Relaxed crystal structures

Mg5ZnO6 (C2/m), relaxed in HSE06:
{"group": "C2/m", "cell": {"a": 5.163, "b": 8.938, "c": 5.162, "beta": 109.51}, "sites": [["Mg", "2a", 0, 0, 0], ["Mg", "4g", 0, 0.3344, 0], ["Mg", "4h", 0, 0.1669, 0.5], ["Zn", "2d", 0, 0.5, 0.5], ["O", "4i", 0.2468, 0, 0.7535], ["O", "8j", 0.2473, 0.1687, 0.248]]}
